Relaxed structures from a DFT study of interstitial H in amorphous In-Ga-Zn oxide (In:Ga:Zn = 1:2:1)

They can include metastable forms and reference structures, such as a clean host or a free molecule. Learned potentials proposed many of the starting structures, and made any amorphous part.

A periodic cell (Ga36HIn18O99Zn18, charge +1), relaxed in HSE06:
172
Lattice="12.8322 0 0 0 12.8322 0 0 0 12.8322" pbc="T T T"
Ga 2.223 12.139 0.007
Zn 7.533 1.475 0.053
H 0.709 4.158 0.199
O 6.748 7.994 0.155
O 11.847 9.054 0.322
Zn 2.46 2.272 0.395
O 9.471 7.012 0.435
O 8.766 10.144 0.455
O 10.611 12.447 0.585
O 4.58 0.137 0.731
O 12.414 6.241 0.734
O 5.866 10.354 0.686
O 7.727 12.51 0.723
O 4.285 8.12 0.845
Ga 10.057 2.758 0.911
O 1.167 3.709 0.928
O 6.363 2.719 0.984
O 4.339 5.338 0.991
O 1.586 7.748 1.22
O 2.916 10.77 1.183
In 12.447 0.114 1.384
O 1.635 0.636 1.414
Ga 7.363 9.386 1.37
O 11.658 2.136 1.538
O 7.272 5.505 1.604
Ga 4.62 11.339 1.606
Ga 9.224 11.712 1.602
In 5.597 6.834 1.934
Zn 5.086 1.588 1.971
Ga 2.25 9.277 2.044
Ga 11.844 9.457 2.096
Ga 7.277 3.778 2.191
Zn 8.832 6.544 2.249
O 3.454 2.568 2.315
Ga 12.753 3.383 2.307
O 8.941 2.966 2.382
Zn 3.516 4.476 2.521
In 0.29 6.554 2.694
O 7.313 8.036 2.717
O 10.614 10.737 2.668
O 0.66 9.844 2.889
O 7.614 10.595 2.931
O 8.772 0.188 2.989
O 11.509 7.918 3.063
Zn 2.126 1.32 3.155
O 12.097 4.805 3.192
O 2.022 5.345 3.422
O 4.828 11.103 3.432
O 3.278 8.693 3.474
O 12.403 12.801 3.473
O 5.9 0.802 3.684
O 4.731 5.963 3.715
Ga 7.261 12.262 3.737
O 0.65 2.526 3.833
O 6.396 3.678 3.792
Ga 9.271 1.698 3.893
O 9.531 6.067 3.948
Ga 7.596 9.184 4.188
Ga 11.284 11.502 4.231
Zn 2.941 6.91 4.35
O 10.726 2.606 4.548
Ga 10.4 7.597 4.483
Zn 10.672 4.602 4.608
Ga 4.393 9.547 4.63
Ga 12.07 1.34 4.707
O 2.456 0.413 4.783
Zn 0.563 9.279 4.831
Ga 5.83 5.102 4.907
O 0.925 7.328 4.929
In 4.353 12.552 4.901
In 1.25 4.221 5.032
O 9.151 8.86 5.002
O 10.378 0.062 5.066
Ga 6.23 2.174 5.093
O 8.044 1.904 5.278
O 6.116 9.096 5.27
O 11.821 10.314 5.478
O 7.473 11.758 5.476
O 12.436 4.96 6.015
O 6.604 6.365 6.009
O 3.861 7.948 5.956
O 4.106 10.778 5.98
O 5.628 3.69 6.118
O 11.159 7.516 6.136
O 5.123 1.058 6.245
O 2.749 5.338 6.333
Ga 1.739 0.948 6.43
O 12.729 0.959 6.373
O 2.093 2.775 6.422
O 9.515 4.448 6.526
Ga 12.772 6.755 6.548
O 1.341 9.806 6.623
In 9.223 12.236 6.61
Ga 5.578 7.731 6.748
Zn 9.015 2.652 6.805
Zn 9.787 8.827 6.91
Zn 6.766 10.584 6.885
Zn 8.208 5.802 7.041
Ga 2.848 7.008 7.225
Ga 2.778 10.691 7.238
Zn 11.188 4.494 7.506
O 2.451 12.487 7.533
Ga 2.85 3.969 7.555
In 12.499 10.422 7.618
O 8.7 10.45 7.594
O 9.322 1.087 7.861
Ga 5.931 3.601 7.929
O 1.194 7.09 7.942
Ga 5.256 0.599 8.049
O 8.756 7.418 8.017
O 6.286 8.931 8.031
O 11.01 11.849 7.985
O 4.422 6.869 8.206
O 6.061 11.812 8.246
In 11.679 0.907 8.37
O 6.551 1.922 8.383
O 7.141 4.826 8.452
O 11.731 6.042 8.513
O 11.116 9.118 8.506
O 11.633 2.997 8.597
O 4.268 3.663 8.624
O 3.36 9.938 8.823
O 0.89 1.366 9.007
O 1.804 4.297 9.128
Ga 7.583 8.262 9.224
Zn 5.211 10.4 9.234
In 9.837 10.633 9.379
O 4.09 0.709 9.457
Ga 0.475 3.034 9.493
In 10.384 7.305 9.482
O 0.615 11.215 9.493
In 8.035 1.161 9.62
In 2.154 12.715 9.722
O 8.901 3.025 9.86
In 0.439 5.951 9.891
Ga 4.807 6.949 9.979
Ga 7.956 4.566 10.061
O 6.582 7.202 10.315
Zn 3.479 4.001 10.375
O 8.983 8.884 10.356
O 11.242 1.034 10.511
O 9.177 5.872 10.539
Ga 2.61 9.627 10.52
O 8.806 12.223 10.542
In 10.71 3.07 10.848
O 12.625 3.994 10.891
O 6.104 10.096 10.909
O 3.955 8.36 11.018
O 4.178 5.651 11.069
O 10.953 10.867 11.149
O 6.589 0.744 11.231
O 11.64 7.027 11.192
Ga 12.789 10.701 11.189
O 2.983 11.278 11.232
O 0.98 9.143 11.258
In 4.535 0.985 11.473
O 1.474 6.556 11.526
O 6.986 4.623 11.618
Ga 10.308 12.783 11.646
O 2.42 0.858 11.736
O 3.976 2.964 11.937
In 7.191 11.518 11.876
In 7.799 6.489 12.078
O 9.402 1.753 12.337
Ga 5.295 8.989 12.267
Zn 10.114 9.223 12.252
Ga 0.263 7.717 12.485
Zn 5.373 4.182 12.558
Ga 10.888 5.987 12.623
O 0.422 11.742 12.631
O 10.373 4.218 12.653
In 3.147 6.688 12.664

A periodic cell (Ga36HIn18O99Zn18, charge -1), relaxed in r2SCAN:
172
Lattice="12.8322 0 0 0 12.8322 0 0 0 12.8322" pbc="T T T"
Zn 7.547 1.445 0.088
O 6.804 7.967 0.139
Ga 2.246 12.124 0.053
O 11.865 9.086 0.31
O 9.53 7.044 0.391
O 8.784 10.125 0.436
O 5.87 10.303 0.648
O 10.626 12.451 0.61
O 12.426 6.29 0.719
O 7.727 12.475 0.744
O 4.592 0.108 0.776
O 4.323 8.022 0.811
Ga 10.107 2.761 0.912
O 4.332 5.243 1.043
O 6.422 2.685 1.062
O 1.572 3.671 1.138
O 1.603 7.758 1.213
O 2.94 10.733 1.196
In 12.486 0.139 1.375
O 1.686 0.62 1.415
O 11.786 2.195 1.39
Ga 7.385 9.349 1.361
O 7.339 5.481 1.563
Ga 4.653 11.295 1.61
Ga 9.234 11.703 1.614
Zn 5.049 1.606 1.984
In 5.608 6.759 1.956
Ga 2.231 9.28 2.069
Ga 11.824 9.469 2.09
Ga 0.098 3.41 2.175
Ga 7.363 3.766 2.233
Zn 3.184 4.205 2.249
Zn 8.896 6.552 2.214
O 9.027 2.942 2.419
In 0.304 6.571 2.698
O 7.373 8.007 2.711
O 10.579 10.721 2.692
O 0.636 9.858 2.891
O 7.603 10.58 2.91
O 8.778 0.18 2.998
O 3.73 2.522 2.982
O 11.464 7.914 3.024
Zn 2.192 1.346 3.129
O 12.151 4.767 3.107
O 2.065 5.399 3.39
O 4.853 11.081 3.434
O 12.336 0.001 3.459
O 3.252 8.71 3.5
O 5.944 0.787 3.699
Ga 7.261 12.247 3.738
O 0.665 2.516 3.811
O 4.857 6.181 3.825
O 6.543 3.751 3.863
O 9.561 6.032 3.921
Ga 9.298 1.647 3.981
Ga 7.582 9.18 4.182
Ga 11.247 11.534 4.242
Zn 3.007 6.88 4.335
Zn 10.743 4.589 4.535
Ga 10.377 7.596 4.467
O 10.737 2.62 4.606
Ga 12.134 1.402 4.685
Ga 4.386 9.547 4.662
O 2.366 0.303 4.758
Zn 0.549 9.28 4.833
In 4.323 12.6 4.838
Ga 5.846 5.135 4.933
O 0.879 7.338 4.914
In 1.264 4.244 4.971
O 9.136 8.863 5.001
O 10.334 0.085 5.088
Ga 6.208 2.206 5.082
O 8.026 1.876 5.332
O 6.119 9.088 5.283
O 11.804 10.33 5.47
O 7.48 11.695 5.467
O 12.39 4.961 5.946
O 3.849 8.021 5.988
O 4.167 10.826 5.999
O 5.556 3.708 6.125
O 6.616 6.375 6.083
O 11.117 7.555 6.121
O 5.097 1.065 6.238
O 2.141 2.786 6.333
O 2.748 5.407 6.263
Ga 1.752 0.969 6.398
O 12.737 0.953 6.361
O 9.474 4.45 6.612
Ga 12.705 6.754 6.567
O 1.356 9.879 6.581
In 9.19 12.232 6.639
Ga 5.561 7.729 6.777
Zn 8.965 2.666 6.878
Zn 9.741 8.828 6.914
Zn 6.728 10.575 6.883
Zn 8.182 5.788 7.117
Ga 2.802 7.052 7.207
Ga 2.801 10.734 7.222
Ga 2.753 4.032 7.516
Zn 11.217 4.448 7.499
O 2.487 12.533 7.531
O 8.671 10.431 7.623
In 12.492 10.437 7.599
O 9.251 1.072 7.891
O 1.151 7.239 7.906
Ga 5.214 0.597 8.033
Ga 5.79 3.619 7.953
O 8.683 7.451 8.043
O 10.998 11.87 7.985
O 6.239 8.951 8.059
O 4.376 6.848 8.204
O 6.112 11.849 8.276
In 11.718 0.925 8.388
O 6.458 1.958 8.409
O 11.694 6.111 8.389
O 7.008 4.847 8.484
O 11.108 9.125 8.498
O 11.593 2.986 8.636
O 4.114 3.685 8.667
O 1.463 4.491 8.75
O 3.361 9.989 8.827
O 0.902 1.432 8.99
Zn 5.211 10.435 9.243
Ga 7.514 8.292 9.293
In 9.842 10.628 9.398
O 4.101 0.668 9.487
In 10.333 7.291 9.454
O 0.592 11.261 9.486
In 7.95 1.107 9.608
Ga 0.547 3.11 9.607
In 2.137 12.738 9.705
O 8.815 2.983 9.841
In 0.404 6.033 9.821
Ga 7.884 4.529 10.045
Ga 4.765 6.845 9.982
O 6.541 7.147 10.339
O 8.97 8.865 10.392
O 11.276 1.043 10.547
Zn 3.381 3.837 10.493
O 9.156 5.812 10.494
Ga 2.651 9.625 10.543
O 8.822 12.207 10.553
In 10.651 3.099 10.786
O 12.447 4.178 10.814
H 1.895 3.172 10.889
O 6.175 10.011 10.859
O 3.965 8.318 10.993
O 4.125 5.539 11.066
O 11.615 7.079 11.16
O 0.995 9.178 11.244
Ga 12.782 10.717 11.19
O 10.953 10.866 11.169
O 6.612 0.671 11.265
O 3.063 11.266 11.273
In 4.553 0.859 11.522
O 1.478 6.623 11.471
O 6.979 4.571 11.641
O 2.387 0.793 11.703
Ga 10.314 12.8 11.664
In 7.245 11.441 11.887
O 4.13 2.819 12.057
In 7.832 6.415 12.105
Ga 5.324 8.902 12.234
Zn 10.105 9.1 12.262
O 9.404 1.742 12.353
Ga 0.283 7.746 12.471
Zn 5.418 4.11 12.631
O 10.272 4.245 12.65
Ga 10.946 5.951 12.579
O 0.444 11.726 12.643
Zn 2.157 2.406 12.72
In 3.117 6.579 12.689

A periodic cell (Ga36HIn18O99Zn18, charge -1), relaxed in HSE06:
172
Lattice="12.8322 0 0 0 12.8322 0 0 0 12.8322" pbc="T T T"
Zn 7.557 1.433 0.103
O 6.813 7.99 0.126
Ga 2.218 12.147 0.068
O 11.867 9.082 0.327
O 9.514 7.008 0.398
O 8.786 10.118 0.458
O 10.629 12.43 0.607
O 12.428 6.3 0.708
O 5.863 10.3 0.681
O 7.739 12.461 0.747
O 4.604 0.105 0.782
O 4.344 7.992 0.804
Ga 10.12 2.762 0.927
O 4.309 5.24 1.028
O 6.436 2.677 1.078
O 1.583 3.618 1.136
O 1.604 7.761 1.207
O 2.942 10.703 1.154
In 12.475 0.117 1.391
O 11.79 2.172 1.397
Ga 7.376 9.352 1.368
O 1.662 0.488 1.498
O 7.3 5.461 1.611
Ga 4.629 11.293 1.615
Ga 9.241 11.692 1.617
Zn 5.06 1.593 2
In 5.593 6.733 1.96
Ga 2.222 9.283 2.068
Ga 11.829 9.458 2.106
Ga 0.114 3.376 2.168
Zn 3.178 4.189 2.238
Zn 8.855 6.533 2.212
Ga 7.367 3.748 2.262
O 9.033 2.931 2.425
In 0.306 6.552 2.676
O 7.351 8 2.702
O 10.585 10.713 2.7
O 0.638 9.861 2.895
O 7.593 10.567 2.932
O 8.782 0.164 3.002
O 3.737 2.515 2.982
O 11.496 7.904 3.043
Zn 2.207 1.337 3.12
O 12.161 4.749 3.065
O 2.05 5.386 3.387
O 4.813 11.087 3.439
O 12.296 0.003 3.474
O 3.257 8.707 3.485
O 5.95 0.765 3.72
O 0.673 2.514 3.819
O 4.851 6.149 3.821
Ga 7.272 12.235 3.752
O 6.543 3.725 3.885
O 9.584 6.02 3.901
Ga 9.31 1.617 3.996
Ga 7.573 9.152 4.18
Zn 3.004 6.878 4.318
Ga 11.227 11.532 4.258
Zn 10.762 4.566 4.484
Ga 10.387 7.575 4.465
O 10.745 2.6 4.603
Ga 12.153 1.402 4.691
Ga 4.373 9.551 4.656
O 2.39 0.315 4.771
Zn 0.549 9.287 4.84
Ga 5.836 5.114 4.938
O 0.898 7.345 4.913
In 4.33 12.591 4.859
In 1.276 4.237 4.97
O 9.126 8.822 4.991
O 10.306 0.069 5.109
Ga 6.216 2.186 5.095
O 8.033 1.864 5.333
O 6.105 9.083 5.272
O 11.793 10.329 5.479
O 7.48 11.7 5.481
O 12.407 4.965 5.926
O 3.845 8.013 5.974
O 4.142 10.817 5.998
O 5.572 3.69 6.136
O 6.595 6.361 6.086
O 11.136 7.546 6.113
O 5.105 1.052 6.254
O 2.121 2.787 6.345
O 2.754 5.397 6.261
O 12.745 0.942 6.366
Ga 1.759 0.962 6.396
Ga 12.731 6.755 6.538
O 9.46 4.436 6.629
O 1.341 9.912 6.594
In 9.17 12.239 6.658
Ga 5.552 7.732 6.761
Zn 8.963 2.651 6.88
Zn 9.76 8.829 6.899
Zn 6.727 10.577 6.887
Zn 8.167 5.776 7.118
Ga 2.806 7.047 7.193
Ga 2.791 10.752 7.238
Ga 2.755 4.031 7.51
Zn 11.207 4.474 7.475
O 8.68 10.432 7.623
In 12.479 10.446 7.601
O 2.495 12.551 7.551
O 9.219 1.061 7.911
O 1.158 7.221 7.888
Ga 5.803 3.605 7.959
O 8.712 7.438 8.023
O 6.25 8.946 8.042
O 10.989 11.874 7.991
Ga 5.209 0.59 8.053
O 4.371 6.879 8.201
O 6.091 11.838 8.272
In 11.723 0.905 8.397
O 6.45 1.947 8.44
O 11.706 6.104 8.408
O 7.02 4.823 8.5
O 11.107 9.135 8.495
O 11.576 2.966 8.578
O 4.122 3.692 8.645
O 1.47 4.485 8.751
O 3.353 9.998 8.835
O 0.886 1.429 9.028
Ga 7.544 8.281 9.242
Zn 5.21 10.427 9.252
In 10.353 7.297 9.447
In 9.836 10.63 9.393
O 4.104 0.658 9.513
Ga 0.477 3.123 9.507
O 0.582 11.29 9.469
In 7.949 1.115 9.633
In 2.139 12.756 9.733
In 0.408 6.024 9.83
O 8.813 2.981 9.894
Ga 4.766 6.906 9.974
Ga 7.894 4.535 10.065
O 6.545 7.191 10.31
O 8.969 8.87 10.363
O 11.247 1.042 10.537
Zn 3.448 3.89 10.469
O 9.154 5.837 10.477
Ga 2.642 9.647 10.549
O 8.818 12.205 10.565
In 10.652 3.08 10.808
O 12.443 4.147 10.774
H 1.914 3.306 10.908
O 6.135 10.063 10.899
O 4.13 5.603 11.049
O 3.966 8.36 11.001
O 11.613 7.071 11.158
O 0.981 9.189 11.229
Ga 12.788 10.739 11.165
O 10.953 10.858 11.154
O 6.611 0.672 11.278
O 3.006 11.299 11.263
In 4.553 0.87 11.543
O 1.477 6.635 11.467
O 2.399 0.828 11.738
O 6.992 4.637 11.654
Ga 10.307 12.799 11.671
In 7.236 11.457 11.897
O 4.198 2.847 11.998
In 7.839 6.487 12.051
Ga 5.323 8.921 12.253
Zn 10.129 9.167 12.255
O 9.417 1.736 12.378
Zn 2.156 2.573 12.52
Ga 0.281 7.755 12.466
O 10.32 4.228 12.648
Ga 10.939 5.958 12.585
O 0.423 11.762 12.605
Zn 5.46 4.116 12.663
In 3.122 6.592 12.675

A periodic cell (Ga36HIn18O99Zn18, charge -1), relaxed in r2SCAN:
172
Lattice="12.8322 0 0 0 12.8322 0 0 0 12.8322" pbc="T T T"
Ga 2.229 12.184 0.017
Zn 7.57 1.452 0.07
O 6.607 7.957 0.164
O 11.972 9.198 0.368
O 8.807 10.057 0.415
O 9.303 6.958 0.494
O 10.623 12.345 0.591
O 4.553 0.166 0.729
O 12.285 6.3 0.738
O 5.876 10.352 0.708
O 7.755 12.472 0.728
O 6.315 2.668 0.949
Ga 10.103 2.772 0.902
O 4.156 8.175 0.948
O 4.23 5.312 1.044
O 2.948 10.759 1.147
O 1.455 3.628 1.192
O 1.563 7.701 1.202
Ga 7.383 9.328 1.32
In 12.447 0.057 1.393
O 1.621 0.59 1.409
O 11.697 2.127 1.531
O 7.155 5.481 1.548
Ga 4.63 11.368 1.604
Ga 9.226 11.634 1.622
Zn 4.992 1.622 1.989
In 5.497 6.819 1.963
Ga 2.374 9.201 1.984
Ga 7.226 3.754 2.126
Ga 11.905 9.468 2.144
Zn 3.109 4.151 2.166
O 8.931 2.99 2.332
Ga 0.019 3.367 2.27
Zn 8.72 6.468 2.27
In 0.305 6.525 2.652
O 7.326 8.028 2.698
O 10.61 10.694 2.714
O 0.761 9.857 2.837
O 7.661 10.61 2.885
O 8.808 0.195 2.991
O 3.667 2.504 2.991
O 11.496 7.905 3.042
Zn 2.136 1.297 3.128
O 12.138 4.764 3.208
O 2.084 5.343 3.42
O 4.85 11.136 3.428
O 12.404 12.748 3.487
O 3.26 8.719 3.568
O 5.955 0.811 3.687
Ga 7.276 12.271 3.721
O 6.497 3.715 3.794
Ga 9.239 1.747 3.853
O 0.631 2.467 3.869
O 9.498 5.985 3.921
O 4.88 6.219 3.872
Ga 7.617 9.198 4.148
Zn 3.039 6.845 4.33
Ga 11.287 11.461 4.271
Ga 10.327 7.561 4.396
O 10.706 2.586 4.564
Zn 10.731 4.583 4.64
Ga 4.444 9.583 4.646
Ga 12.074 1.318 4.691
O 0.944 7.396 4.709
Zn 0.748 9.402 4.743
O 2.371 0.365 4.831
Ga 5.964 5.153 4.873
In 4.326 12.652 4.863
In 1.329 4.161 4.985
O 9.171 8.88 4.97
O 10.419 0.028 5.1
Ga 6.23 2.224 5.072
O 6.156 9.075 5.243
O 8.061 1.939 5.292
O 11.884 10.223 5.457
O 7.492 11.745 5.455
O 6.865 6.397 5.905
O 12.511 4.938 6.025
O 4.268 10.847 5.995
O 5.67 3.763 6.111
O 11.032 7.343 6.075
O 3.938 8.014 6.099
Ga 12.756 6.797 6.157
O 5.143 1.115 6.25
O 12.732 1.012 6.382
O 2.193 2.826 6.44
O 2.705 5.484 6.353
Ga 1.752 1 6.507
O 1.464 9.909 6.524
O 9.736 4.452 6.581
In 9.228 12.234 6.62
Ga 5.727 7.676 6.712
Zn 9.136 2.673 6.762
Zn 9.786 8.79 6.881
Zn 6.741 10.617 6.859
Zn 8.362 5.769 7.01
Ga 2.716 7.203 7.192
Ga 2.897 10.747 7.211
Ga 2.902 4.093 7.54
O 8.707 10.424 7.545
O 2.608 12.534 7.529
O 0.915 7.377 7.589
In 12.554 10.357 7.578
Zn 11.381 4.579 7.651
O 9.382 1.112 7.852
Ga 6.01 3.651 7.917
H 5.25 6.691 8.018
O 8.793 7.389 8.017
O 6.31 8.994 7.999
O 11.045 11.805 7.951
Ga 5.261 0.644 8.058
In 11.704 0.895 8.345
O 6.131 11.88 8.273
O 6.563 1.96 8.413
O 7.341 4.756 8.421
O 11.135 9.059 8.443
O 4.35 3.901 8.607
O 0.993 1.35 8.809
O 11.717 3.03 8.784
O 3.424 9.992 8.816
O 11.857 5.868 9.005
O 3.034 6.946 8.975
O 1.812 4.321 9.127
Ga 7.554 8.226 9.189
Zn 5.275 10.438 9.227
In 9.838 10.585 9.341
O 0.655 11.188 9.433
O 4.115 0.804 9.481
In 0.979 6.368 9.524
In 10.415 7.284 9.515
In 8.059 1.153 9.629
Ga 0.615 2.964 9.552
In 2.199 12.706 9.691
O 9.023 2.963 9.936
Ga 4.654 6.964 9.893
Ga 8.061 4.49 10.089
O 6.46 7.214 10.255
O 8.902 8.897 10.294
Zn 3.505 4.084 10.355
O 11.241 0.842 10.454
Ga 2.632 9.647 10.498
O 8.797 12.173 10.53
O 9.147 5.9 10.59
In 10.882 2.89 10.919
O 6.039 10.105 10.937
O 3.898 8.38 11.109
O 0.972 9.095 11.146
Ga 12.809 10.682 11.147
O 10.966 10.784 11.114
O 4.235 5.684 11.162
O 2.99 11.3 11.232
O 6.595 0.754 11.255
O 0.18 3.087 11.301
O 11.293 7.438 11.427
In 4.52 1.085 11.525
O 1.315 6.495 11.534
O 6.97 4.552 11.581
Ga 10.33 12.639 11.641
O 2.358 0.874 11.656
O 3.902 3.032 11.894
In 7.185 11.504 11.865
In 7.664 6.484 12.033
Zn 10.212 9.084 12.247
Ga 5.198 9.025 12.312
O 9.463 1.694 12.373
Zn 1.647 2.457 12.54
Zn 5.303 4.249 12.522
Ga 0.166 7.726 12.476
O 0.433 11.779 12.541
O 10.437 4.204 12.585
Ga 10.753 6.031 12.635
In 3.051 6.676 12.669

A periodic cell (Ga36HIn18O99Zn18, charge -1), relaxed in HSE06:
172
Lattice="12.8322 0 0 0 12.8322 0 0 0 12.8322" pbc="T T T"
Ga 2.214 12.193 0.016
Zn 7.577 1.441 0.067
O 6.679 7.987 0.112
O 11.989 9.208 0.386
O 9.312 6.907 0.505
O 8.846 10.039 0.461
O 10.625 12.357 0.588
O 4.55 0.146 0.722
O 12.327 6.32 0.735
O 5.872 10.341 0.714
O 7.772 12.447 0.689
Ga 10.114 2.788 0.91
O 4.231 8.104 0.91
O 6.332 2.653 0.959
O 4.22 5.287 1.06
O 2.934 10.744 1.134
O 1.455 3.614 1.206
O 1.578 7.732 1.219
Ga 7.388 9.331 1.314
In 12.437 0.074 1.398
O 1.606 0.576 1.416
O 11.705 2.141 1.535
O 7.142 5.461 1.581
Ga 4.617 11.349 1.599
Ga 9.23 11.629 1.609
Zn 5.005 1.599 1.987
In 5.502 6.784 1.97
Ga 2.301 9.253 2.027
Ga 7.231 3.734 2.142
Zn 3.105 4.136 2.187
Ga 11.884 9.474 2.156
O 8.937 2.981 2.335
Ga 0.022 3.375 2.286
Zn 8.702 6.457 2.28
In 0.304 6.531 2.662
O 7.312 8.021 2.678
O 10.61 10.712 2.719
O 0.722 9.894 2.874
O 7.639 10.599 2.901
O 8.797 0.188 2.974
O 3.673 2.479 2.981
O 11.501 7.91 3.046
Zn 2.13 1.303 3.128
O 12.126 4.779 3.186
O 2.069 5.339 3.436
O 4.805 11.139 3.424
O 3.269 8.723 3.528
O 12.383 12.775 3.487
O 5.957 0.781 3.701
Ga 7.29 12.258 3.739
O 6.487 3.685 3.797
Ga 9.246 1.726 3.853
O 0.632 2.487 3.888
O 9.521 5.991 3.919
O 4.878 6.187 3.865
Ga 7.605 9.168 4.136
Zn 3.045 6.86 4.304
Ga 11.274 11.486 4.27
Ga 10.337 7.56 4.403
O 10.704 2.585 4.556
Zn 10.738 4.583 4.636
Ga 4.425 9.587 4.634
Ga 12.076 1.336 4.699
O 0.942 7.41 4.702
O 2.376 0.364 4.827
Zn 0.695 9.407 4.78
Ga 5.968 5.13 4.866
In 4.32 12.643 4.868
In 1.348 4.163 5.008
O 9.155 8.854 4.964
O 10.395 0.045 5.096
Ga 6.233 2.2 5.074
O 6.138 9.074 5.223
O 8.065 1.937 5.281
O 11.848 10.263 5.476
O 7.509 11.759 5.474
O 6.9 6.39 5.836
O 12.532 4.949 6.022
O 3.921 8.002 6.049
O 4.213 10.84 5.98
O 5.687 3.744 6.109
O 11.075 7.375 6.068
Ga 12.787 6.802 6.165
O 5.139 1.097 6.254
O 12.722 1.014 6.389
O 2.724 5.438 6.362
Ga 1.742 0.987 6.489
O 2.178 2.811 6.454
O 9.753 4.454 6.587
O 1.413 9.939 6.551
In 9.238 12.248 6.632
Zn 9.146 2.676 6.737
Ga 5.731 7.655 6.658
Zn 9.799 8.795 6.877
Zn 6.769 10.611 6.863
Zn 8.355 5.762 6.994
Ga 2.779 7.149 7.187
Ga 2.868 10.75 7.219
O 8.729 10.438 7.543
O 2.574 12.536 7.535
Ga 2.898 4.061 7.559
O 0.982 7.34 7.586
In 12.528 10.398 7.597
Zn 11.394 4.603 7.659
O 9.377 1.125 7.853
Ga 6.009 3.629 7.912
H 5.254 6.631 7.863
O 8.817 7.378 8.002
O 6.317 8.975 7.966
O 11.032 11.832 7.975
Ga 5.262 0.623 8.062
O 6.108 11.854 8.259
In 11.7 0.913 8.364
O 6.557 1.94 8.42
O 7.346 4.724 8.406
O 11.137 9.079 8.455
O 4.352 3.862 8.606
O 0.965 1.357 8.841
O 11.709 3.047 8.799
O 3.401 9.993 8.82
O 11.885 5.911 8.999
O 3.096 6.902 8.966
O 1.815 4.313 9.143
Ga 7.557 8.201 9.145
Zn 5.271 10.401 9.208
In 9.824 10.584 9.346
O 0.639 11.219 9.439
O 4.115 0.77 9.486
In 1.013 6.365 9.518
In 10.426 7.299 9.52
In 8.066 1.166 9.627
Ga 0.6 2.974 9.568
In 2.186 12.723 9.694
O 9.005 2.967 9.973
Ga 4.634 6.992 9.97
Ga 8.051 4.502 10.083
O 6.442 7.205 10.204
O 8.886 8.892 10.26
Zn 3.541 4.095 10.358
O 11.215 0.857 10.458
Ga 2.627 9.67 10.511
O 8.788 12.185 10.525
O 9.136 5.917 10.551
In 10.869 2.892 10.93
O 6.021 10.126 10.94
O 3.898 8.413 11.112
O 0.963 9.127 11.147
Ga 12.804 10.711 11.143
O 10.957 10.793 11.111
O 6.589 0.757 11.248
O 4.219 5.696 11.204
O 2.962 11.324 11.231
O 0.158 3.091 11.31
O 11.284 7.446 11.443
In 4.514 1.076 11.52
O 1.341 6.545 11.523
O 6.974 4.598 11.581
Ga 10.316 12.646 11.642
O 2.358 0.89 11.665
In 7.154 11.529 11.835
O 3.957 3.022 11.87
In 7.701 6.507 12.007
Ga 5.225 9.009 12.314
Zn 10.239 9.106 12.257
O 9.47 1.71 12.391
Zn 1.606 2.449 12.549
Zn 5.321 4.245 12.541
Ga 0.179 7.754 12.472
O 0.418 11.801 12.542
O 10.462 4.211 12.587
Ga 10.786 6.035 12.664
In 3.045 6.664 12.715
